Relaxed structures: amorphous Ti49Ge34Al17 oxide

A learned potential made each cell by melting and quenching, and DFT then relaxed it at 0 K.

A cell of the glass, with its volume free (Al6Ge12O67Ti17), relaxed in r2SCAN+rVV10:
102
Lattice="10.7579 0 0 0 10.7579 0 0 0 10.7579" pbc="T T T"
Ti 0.524 10.675 0.083
O 7.51 1.319 0.217
Ge 8.08 5.092 0.413
O 5.044 5.888 0.404
O 3.271 2.997 0.527
O 9.454 3.936 0.536
O 0.629 8.971 0.661
Ti 3.76 7.339 0.944
Ge 6.762 7.873 0.974
O 1.885 0.591 1.104
Ti 4.665 4.32 1.124
O 0.801 6.362 1.086
O 7.611 9.418 1.08
O 6.959 3.939 1.203
Ti 10.315 2.612 1.32
O 9.981 0.405 1.508
Ti 3.572 1.155 1.512
O 7.453 6.403 1.674
Ti 7.1 2.118 1.791
O 5.281 2.264 1.926
O 3.079 5.379 1.863
O 5.29 7.932 1.882
O 0.854 3.523 2.213
Ti 0.506 8.022 2.219
Ge 1.406 5.161 2.289
O 2.601 7.999 2.306
O 9.526 8.386 2.497
O 4.096 10.479 2.474
O 8.929 2.532 2.601
Ti 8.928 10.116 2.57
O 7.365 0.438 2.882
O 5.254 4.674 2.95
Al 6.603 5.775 3.171
O 3.395 2.325 3.305
O 0.384 6.103 3.469
Ti 3.029 9.448 3.532
Al 5.027 3.081 3.686
O 8.023 4.959 3.733
O 0.967 9.177 3.731
O 6.777 2.532 3.915
Ti 8.489 3.329 4.184
O 6.151 6.965 4.323
O 9.492 10.566 4.278
O 2.316 0.222 4.385
O 0.464 1.786 4.393
Ge 2.184 2.183 4.595
Ge 0.489 10.738 4.693
Ti 7.354 0.659 4.787
O 7.18 9.541 4.783
O 2.064 3.983 4.855
O 4.069 8.82 4.857
Ge 10.215 5.936 5.018
O 9.174 7.278 5.165
Ti 5.821 8.417 5.193
O 4.838 3.418 5.4
O 9.605 4.284 5.501
O 8.53 1.946 5.598
O 5.795 0.775 5.792
O 0.719 6.063 6.213
O 2.943 1.689 6.275
Ge 4.714 2.028 6.383
Ge 1.671 4.605 6.453
Al 8.481 8.102 6.517
O 0.722 10.755 6.524
O 6.699 8.017 6.831
O 9.11 9.607 7.04
Ti 9.19 3.08 7.084
O 0.737 3.251 7.141
O 2.883 5.153 7.529
Al 2.136 0.606 7.62
O 7.422 3.339 7.552
O 8.451 6.833 7.827
O 9.754 1.617 7.997
O 5.384 5.446 8.034
O 3.569 10.412 7.952
Ge 10.165 10.608 7.959
O 4.96 2.468 8.071
Ti 6.515 6.967 8.439
O 4.724 7.796 8.357
O 9.734 4.324 8.503
Al 3.789 6.272 8.455
Ge 6.193 3.942 8.646
O 2.343 2.067 8.807
Ge 9.608 6.067 8.901
O 0.376 6.867 8.862
O 0.973 10.59 8.91
Ti 0.62 3.084 9.069
O 6.317 10.287 9.067
Ti 4.56 9.65 9.196
O 7.251 5.164 9.536
O 9.376 10.289 9.631
Ge 3.894 2.294 9.698
O 1.239 4.417 9.949
O 2.954 6.568 9.979
O 6.824 7.873 9.978
O 5.252 3.485 10.093
Al 1.289 6.166 10.148
Ti 7.665 10.437 10.221
O 0.098 1.897 10.431
O 4.283 0.728 10.453
O 9.16 6.387 10.569
O 3.858 8.855 10.665

A cell of the glass, with its volume free (Al6Ge12O67Ti17), relaxed in r2SCAN+rVV10:
102
Lattice="10.8689 0 0 0 10.8689 0 0 0 10.8689" pbc="T T T"
Ge 0.449 0.993 0.143
O 7.121 5.124 0.279
Ti 1.454 9.064 0.644
O 4.166 10.826 0.789
O 3.264 6.087 0.949
Ge 6.803 6.835 0.972
O 8.338 9.376 0.984
O 7.615 2.079 1.121
O 0.037 8.228 1.185
Ti 8.367 0.39 1.266
O 0.431 2.398 1.26
O 1.353 0.064 1.443
O 3.214 2.188 1.393
Ti 3.214 4.202 1.394
O 1.088 4.725 1.486
Ti 6.777 3.518 1.68
O 5.012 4.29 1.755
O 5.403 7.305 1.858
Al 9.349 8.25 2.004
O 8.175 6.914 2.054
O 2.83 9.061 2.111
Ti 3.177 0.158 2.316
Ti 3.618 7.398 2.347
O 9.724 0.635 2.496
O 7.986 4.246 2.784
O 5.824 2.5 3.074
O 7.4 0.102 3.215
Ti 0.273 1.73 3.159
O 2.921 4.237 3.215
O 10.211 6.109 3.223
O 2.003 6.688 3.239
Ti 0.869 5.116 3.283
O 4.495 0.115 3.572
O 0.062 3.416 3.628
O 9.533 9.013 3.573
O 2.017 1.254 3.731
Al 4.648 3.804 3.679
Ge 8.654 5.515 3.781
Ge 6.009 0.935 3.878
O 4.126 7.409 4.128
O 5.598 5.133 4.231
Ti 9.02 10.525 4.28
O 7.671 6.576 4.786
O 10.312 0.934 4.923
O 4.092 2.866 5.068
Ti 2.536 6.659 5.07
Ti 5.689 6.722 5.054
Al 2.549 2.069 5.246
O 1.193 5.317 5.26
O 9.222 4.724 5.372
O 6.316 1.33 5.543
O 6.068 8.486 5.692
O 1.956 8.191 5.759
O 8.359 10.089 5.902
O 1.117 2.752 6.001
Al 10.848 4.261 6.195
O 3.919 6.045 6.216
O 3.338 1.128 6.567
Al 10.775 1.47 6.602
Ti 5.024 1.996 6.666
Ti 8.261 5.867 6.704
O 6.294 6.061 6.795
Ge 7.364 8.918 6.76
O 8.539 7.583 7.106
O 10.042 3.026 7.34
O 0.982 0.252 7.396
O 10.329 5.642 7.389
O 5.06 3.612 7.528
Ge 2.058 8.355 7.503
Ge 4.87 5.325 7.552
O 0.312 8.541 7.94
Al 2.658 0.318 7.98
O 9.539 0.762 7.96
O 5.484 0.966 8.134
O 3.159 9.515 8.068
O 1.967 6.716 8.157
O 7.804 4.937 8.254
O 6.791 9.433 8.317
Ti 10.489 10.182 8.636
Ti 10.746 6.755 8.69
Ge 9.538 2.357 8.944
O 7.777 2.456 9.081
O 4.324 5.886 9.102
O 9.214 9.191 9.362
O 2.887 1.226 9.451
Ge 6.502 1.372 9.47
O 0.447 2.226 9.617
Ge 8.393 5.136 9.855
O 0.793 5.619 9.898
O 9.328 6.609 9.878
Ge 7.554 9.223 9.935
Ti 2.694 6.136 9.951
O 0.85 10.308 10.046
O 9.603 3.862 10.154
O 6.761 7.703 10.334
O 2.563 4.039 10.419
O 2.313 7.933 10.422
O 5.429 2.334 10.524
O 6.989 10.865 10.498
O 9.562 0.765 10.711
Ge 3.912 1.483 10.789
Ti 0.708 3.924 10.764

A cell of the glass, with its volume free (Al6Ge11O65Ti17), relaxed in r2SCAN+rVV10:
99
Lattice="10.501 0 0 0 10.501 0 0 0 10.501" pbc="T T T"
Ge 2.935 1.651 0.033
O 0.017 0.036 0.121
O 10.34 4.742 0.317
Ge 5.292 7.372 0.283
O 1.161 8.385 0.289
O 7.125 2.852 0.766
Ti 4.415 4.257 0.822
O 2.745 0.156 0.938
O 5.757 5.636 0.92
O 5.92 0.192 0.999
O 4.059 2.367 1.132
O 3.703 7.069 1.153
Al 1.11 9.959 1.404
O 8.29 5.712 1.453
Ge 2.093 7.5 1.541
Ge 6.979 1.423 1.707
O 6.537 7.909 1.669
O 9.512 8.097 1.659
Ge 7.969 8.995 1.73
O 8.4 0.398 1.941
O 1.297 6.06 2.237
Ti 4.349 0.167 2.269
O 3.729 4.61 2.357
Ti 6.65 5.799 2.669
Ti 9.753 6.307 2.746
O 1.831 8.856 2.66
O 0.404 0.304 2.841
O 4.431 9.127 2.991
O 5.925 1.458 3.14
O 6.582 4.147 3.235
Al 2.418 5.14 3.4
Al 9.278 0.301 3.629
O 3.17 0.843 3.56
O 9.978 4.622 3.556
O 8.071 9.307 3.595
O 8.101 6.593 3.696
O 8.712 1.987 3.896
O 2.158 3.527 4.102
O 3.153 6.553 4.115
O 5.756 6.874 4.084
O 10.425 7.206 4.222
Ti 1.517 10.101 4.308
Ti 6.501 2.642 4.586
Ge 9.381 3.416 4.647
Ti 4.197 7.864 4.561
Ti 7.285 8.042 4.685
Ti 3.152 2.261 4.811
O 4.856 3.028 5.104
O 10.177 10.138 5.128
O 2.566 8.893 5.211
O 5.75 9.151 5.19
O 7.841 3.863 5.446
O 1.867 0.919 5.567
O 6.918 1.141 5.716
O 1.435 5.428 5.789
Ge 0.031 6.509 5.804
O 10.423 2.996 5.984
O 8.264 8.342 6.13
Ge 5.781 10.494 6.347
O 4.332 0.949 6.61
O 4.182 7.576 6.637
Al 9.704 9.232 6.595
O 2.697 2.847 6.664
Ge 1.262 3.89 6.671
O 9.316 5.614 6.663
O 0.48 7.977 6.669
O 6.618 6.214 6.871
Ti 7.712 4.84 7.135
Ti 2.415 8.102 7.116
Ti 2.466 0.85 7.372
O 6.534 3.299 7.498
O 4.001 4.703 7.534
O 6.048 9.422 7.749
Ti 4.666 3.124 7.828
Ti 5.702 7.441 7.858
O 0.828 1.283 8.042
O 2.525 9.655 7.979
O 1.099 4.334 8.319
O 9.701 9.598 8.317
O 2.114 6.898 8.365
Al 3.216 5.651 8.767
O 3.44 1.713 8.87
O 6.497 1.07 9.083
O 7.922 4.695 9.079
O 4.643 6.577 9.189
O 8.979 2.239 9.31
Ti 7.118 2.717 9.37
O 6.668 7.707 9.423
Ge 10.408 1.344 9.497
O 5.229 3.494 9.548
O 9.395 7.011 9.51
Ti 6.328 9.778 9.68
Ti 9.824 8.703 9.896
Al 1.183 4.111 10.014
O 2.852 4.682 10.246
O 4.765 9.045 10.198
Ge 8.891 5.527 10.303
O 8.081 9.432 10.439
O 1.252 2.372 10.458

A cell of the glass, with its volume free (Al6Ge12O67Ti17), relaxed in r2SCAN+rVV10:
102
Lattice="10.9966 0 0 0 10.9966 0 0 0 10.9966" pbc="T T T"
O 7.636 0.928 0.082
O 0.787 7.855 0.337
O 5.016 0.232 0.467
O 9.784 2.792 0.497
Ge 0.484 6.14 0.501
O 6.612 6.44 0.615
O 7.366 9.265 0.583
O 9.987 10.856 0.837
Al 10.731 1.381 0.908
Al 2.339 1.156 1.089
O 3.511 2.412 1.123
O 3.429 7.553 1.122
O 2.373 10.432 1.058
O 1.897 5.287 1.151
Ti 3.593 5.783 1.319
Ge 6.398 0.792 1.355
Ti 6.642 4.415 1.392
O 10.008 5.961 1.398
Ti 2.043 8.722 1.355
Ge 6.968 7.934 1.57
O 6.155 2.45 1.931
O 4.891 4.578 2.117
O 0.991 1.763 2.168
Ti 4.352 2.71 2.648
O 7.849 4.603 2.602
O 5.528 8.155 2.553
O 8.2 7.734 2.777
O 6.756 10.85 2.781
Ti 9.687 5.084 2.961
O 9.908 3.02 3.11
O 1.582 8.555 3.106
O 3.976 1.012 3.355
Ge 0.902 3.116 3.369
O 2.699 3.563 3.423
O 0.491 4.814 3.386
O 3.707 6.295 3.568
Ti 4.828 7.717 4.127
O 9.235 0.544 4.306
O 9.314 6.03 4.426
Ti 7.231 0.178 4.482
O 7.348 2.189 4.511
Ge 9.113 2.305 4.477
O 4.92 3.546 4.588
Ti 3.521 4.738 4.613
Ti 8.464 7.606 4.564
O 10.159 8.592 4.617
O 4.06 9.333 4.63
Ge 0.921 8.745 4.678
O 6.513 7.237 4.833
Ge 4.122 0.087 4.852
O 0.828 2.217 4.885
O 7.954 9.657 5.204
O 0.631 10.38 5.32
O 5.695 0.518 5.498
Al 9.731 10.204 5.526
O 1.768 7.779 5.841
O 9.573 3.186 5.906
O 2.911 0.645 5.981
Ti 6.19 3.115 6.02
O 2.479 4.701 6.043
O 6.855 4.78 6.128
O 4.48 6.782 6.056
Ti 1.158 1.046 6.15
O 8.275 7.028 6.545
Ti 6.473 6.469 6.648
O 9.953 0.643 6.768
Ge 3.156 7.64 6.9
O 9.755 9.228 7.134
O 7.405 2.15 7.204
O 4.934 3.392 7.264
O 0.16 5.116 7.395
Ti 9.121 2.328 7.452
O 3.859 9.105 7.542
Ge 1.889 5.023 7.677
O 1.119 1.997 7.763
O 6.648 8.258 7.761
Ti 8.583 8.19 8.039
O 2.555 6.6 8.166
Al 9.934 10.66 8.344
O 5.774 5.742 8.496
Ge 5.313 9.122 8.553
O 0.632 10.489 8.744
O 5.824 10.774 8.706
O 9.139 3.8 8.779
O 2.775 3.988 8.776
Ge 10.097 5.288 8.786
Ti 4.593 4.124 8.916
O 9.17 6.745 9.019
Ge 1.476 0.938 9.13
O 9.357 1.274 9.115
O 3.184 0.654 9.31
O 8.804 9.669 9.347
Ti 4.871 0.911 9.768
O 5.254 2.668 9.768
O 0.33 5.229 10.016
O 5.087 8.192 9.98
Al 5.577 6.544 10.099
Ti 8.543 2.595 10.322
O 4.388 5.349 10.633
O 1.134 1.517 10.755
O 7.331 3.86 10.811
Al 8.598 10.319 10.979

A cell of the glass, with its volume free (Al6Ge12O67Ti17), relaxed in r2SCAN+rVV10:
102
Lattice="10.9498 0 0 0 10.9498 0 0 0 10.9498" pbc="T T T"
O 1.847 9.145 0.001
O 9.385 9.978 0.027
O 1.408 2.096 0.062
O 2.319 6.845 0.165
Ti 2.008 0.142 0.265
Ge 1.738 5.185 0.348
O 9.627 1.521 0.457
O 8.169 4.966 0.625
Ge 8.742 3.09 0.814
O 5.782 0.291 0.863
Ti 0.812 7.955 0.956
O 7.956 7.745 1.175
O 0.551 0.09 1.376
O 2.641 4.221 1.479
O 3.232 10.856 1.581
O 10.248 3.62 1.74
O 0.585 6.068 1.668
Ti 0.33 2.042 1.816
O 7.488 2.465 1.891
Ge 7.754 6.161 1.852
O 10.422 8.607 1.998
Ti 9.852 10.397 2.054
O 4.569 8.306 2.249
Ti 6.813 0.853 2.266
O 6.187 5.878 2.42
O 8.073 10.533 2.386
O 1.897 8.575 2.738
Ge 3.448 9.528 2.671
O 1.775 2.148 2.881
O 10.067 1.244 3.025
Al 4.911 6.828 3.042
Ti 2.916 3.562 3.142
O 8.859 5.615 3.142
Ti 10.897 5.518 3.322
O 4.611 2.862 3.351
O 3.725 5.536 3.516
O 1.312 4.497 3.944
O 10.701 10.083 4.011
O 6.361 0.856 4.081
Ge 0.75 8.658 4.137
O 0.085 7.054 4.243
O 3.686 10.302 4.218
O 7.569 3.266 4.558
O 6.835 9.021 4.595
Al 10.208 0.756 4.721
Ti 5.777 2.704 4.741
Ge 8.405 4.737 4.702
O 5.163 7.074 4.845
O 10.123 4.468 4.996
Al 7.282 10.652 5.142
Ge 4.241 5.579 5.214
O 2.706 3.132 5.396
O 8.764 0.413 5.492
O 5.385 4.36 5.543
O 0.25 1.939 5.588
O 1.673 8.881 5.608
Ti 0.789 3.591 5.658
O 7.89 6.069 5.652
Ge 3.144 9.813 5.82
Ge 5.943 8.386 5.947
O 5.088 1.807 6.218
O 2.838 5.929 6.155
O 4.39 8.899 6.588
O 2.826 0.338 6.726
Ti 3.502 2.348 6.818
O 6.762 10.058 6.796
O 6.432 7.375 7.37
O 1.147 4.167 7.462
Ti 8.038 6.168 7.48
O 3.997 3.902 7.836
Ti 2.595 5.418 7.866
O 9.754 6.33 7.92
O 7.487 4.571 8.017
Al 2.316 0.1 8.447
O 2.312 1.96 8.371
O 2.52 9.264 8.374
Ge 7.234 10.453 8.427
O 8.849 0.15 8.523
O 4.013 6.602 8.53
O 1.518 6.735 8.614
O 6.019 0.622 8.944
O 10.482 2.324 8.97
Al 10.873 6.286 9.218
Ti 5.679 7.158 9.187
Ti 1.094 3.012 9.324
O 7.324 8.98 9.404
O 0.802 0.019 9.452
Ti 2.897 8 9.506
Al 4.37 3.964 9.591
O 7.619 6.576 9.577
Ti 10.046 0.668 9.753
O 2.688 4.477 9.829
Ge 7.371 4.731 9.835
O 3.461 0.241 9.906
O 5.615 5.189 9.966
O 7.986 3.099 10.129
O 4.713 8.336 10.07
O 0.306 4.796 10.19
Ge 5.056 0.914 10.362
O 10.41 7.5 10.438
O 4.839 2.606 10.489
Ti 8.676 8.372 10.593

A cell of the glass, with its volume free (Al6Ge12O67Ti17), relaxed in r2SCAN+rVV10:
102
Lattice="10.5592 0 0 0 10.5592 0 0 0 10.5592" pbc="T T T"
O 9.579 6.881 0.043
O 2.889 8.853 0.084
O 6.903 9.656 0.336
O 6.153 2.057 0.422
Ge 4.656 5.522 0.351
O 8.529 4.685 0.562
Ti 2.841 0.222 0.85
Ge 10.373 0.564 0.815
Al 9.756 3.487 1.129
O 3.638 4.312 1.363
O 1.864 6.854 1.384
O 6.134 4.901 1.538
Ge 6.574 3.163 1.705
O 4.626 6.904 1.695
Ge 3.226 7.989 1.776
O 3.377 1.597 1.946
Ti 8.751 6.223 1.875
O 1.203 0 1.963
O 9.01 0.072 2.034
O 0.085 2.125 2.011
O 7.345 7.525 2.034
Ti 7.474 9.438 2.009
O 3.965 9.746 2.012
O 8.215 2.765 2.227
O 10.319 4.87 2.254
Ge 0.832 6.235 2.653
O 9.947 7.303 2.699
Al 5.997 6.284 2.893
O 6.242 10.321 2.911
O 5.45 2.488 2.99
Ti 3.839 3.676 3.044
Ti 4.603 0.598 3.224
Ge 1.512 1.542 3.154
O 7.749 5.416 3.384
Ti 9.073 1.48 3.479
O 2.141 3.176 3.488
O 2.786 8.16 3.479
O 4.788 5.157 3.731
O 2.659 0.501 4.082
O 1.533 6.037 4.211
O 5.978 7.453 4.301
O 8.349 0.249 4.489
O 0.216 1.333 4.451
O 8.891 2.941 4.768
Ge 8.1 4.518 4.871
O 4.725 0.57 5.098
Ti 2.416 7.472 5.084
O 4.22 3.327 5.295
Al 4.923 4.942 5.549
O 1.317 9.207 5.634
O 6.635 4.552 5.749
O 3.926 6.483 5.764
O 0.62 3.781 5.909
O 9.211 5.466 5.875
Ti 5.518 7.977 5.884
O 3.85 8.911 5.854
Ti 2.917 10.436 5.857
O 6.772 1.708 6.033
Ti 10.39 2.315 6.123
O 9.233 7.988 6.249
Ti 7.702 0.238 6.257
Ti 4.963 2.042 6.288
O 6.629 9.401 6.282
O 1.513 6.668 6.563
Ge 10.516 9.046 6.743
O 9.672 0.079 6.848
Al 0.347 5.341 6.763
O 3.146 1.458 6.916
O 6.448 6.861 7.118
Ti 8.333 6.63 7.194
O 4.643 4.967 7.419
O 9.012 2.595 7.481
Ti 3.071 6.002 7.626
O 0.684 1.691 7.867
O 1.665 4.686 7.912
O 2.432 10.041 7.975
O 5.396 2.111 8.116
O 9.971 6.018 8.146
O 3.478 7.595 8.178
O 7.719 0.366 8.377
O 0.459 8.52 8.363
Al 5.982 5.538 8.528
Ge 2.254 1.218 8.624
Ti 9.398 1.317 8.608
O 7.743 5.311 8.574
O 5.23 9.422 8.59
O 8.208 8.136 8.694
Ge 3.555 9.11 9.004
Ti 6.918 9.454 9.123
O 2.823 2.818 9.448
Ge 1.875 4.31 9.615
Al 9.234 5.323 9.617
Ge 9.786 8.268 9.56
Ti 4.861 2.446 9.714
O 5.293 4.207 9.726
O 3.763 0.643 9.795
O 3.042 5.62 9.777
O 5.521 6.652 9.824
O 1.349 0.761 10.239
O 0.236 4.223 10.227
O 9.682 9.884 10.22
O 9.475 1.913 10.391
